Relaxed surfaces of CoSeTe (Pca21)

Miller indices refer to the conventional cell with roughly a = 6.1 Å, b = 6.1 Å, c = 6.1 Å. A slab's termination, or an adsorbate's site, needn't be the most stable one. Unless it was free, the lattice is the bulk crystal's, which may come from another functional.

A (010) slab with Cl added as an adsorbate (ClCo8Se8Te8, net moment 6.8 μB), relaxed in RPBE with the first 12 atoms held:
25
Lattice="6.1666 0 0 0 6.1721 0 0 0 25.1066" pbc="T T F"
Se 0.864 0.867 5.854
Se 2.219 3.953 5.854
Co 0.143 3.011 6.685
Co 2.941 6.097 6.685
Te 3.861 2.297 7.216
Te 5.389 5.383 7.216
Te 0.773 2.273 9.034
Te 2.31 5.359 9.034
Co 3.137 3.036 9.801
Co 6.113 6.122 9.801
Se 3.872 0.759 10.54
Se 5.377 3.845 10.54
Se 0.793 0.775 12.047
Se 2.294 3.853 12.062
Co 0.052 3.04 12.799
Co 3.029 6.139 12.812
Te 5.396 5.364 13.536
Te 3.856 2.298 13.61
Te 0.761 2.307 15.293
Te 2.332 5.406 15.301
Co 3.193 3.034 15.943
Co 6.04 6.097 15.853
Se 3.983 0.83 16.699
Se 5.355 3.951 16.69
Cl 2.495 3.448 18.075
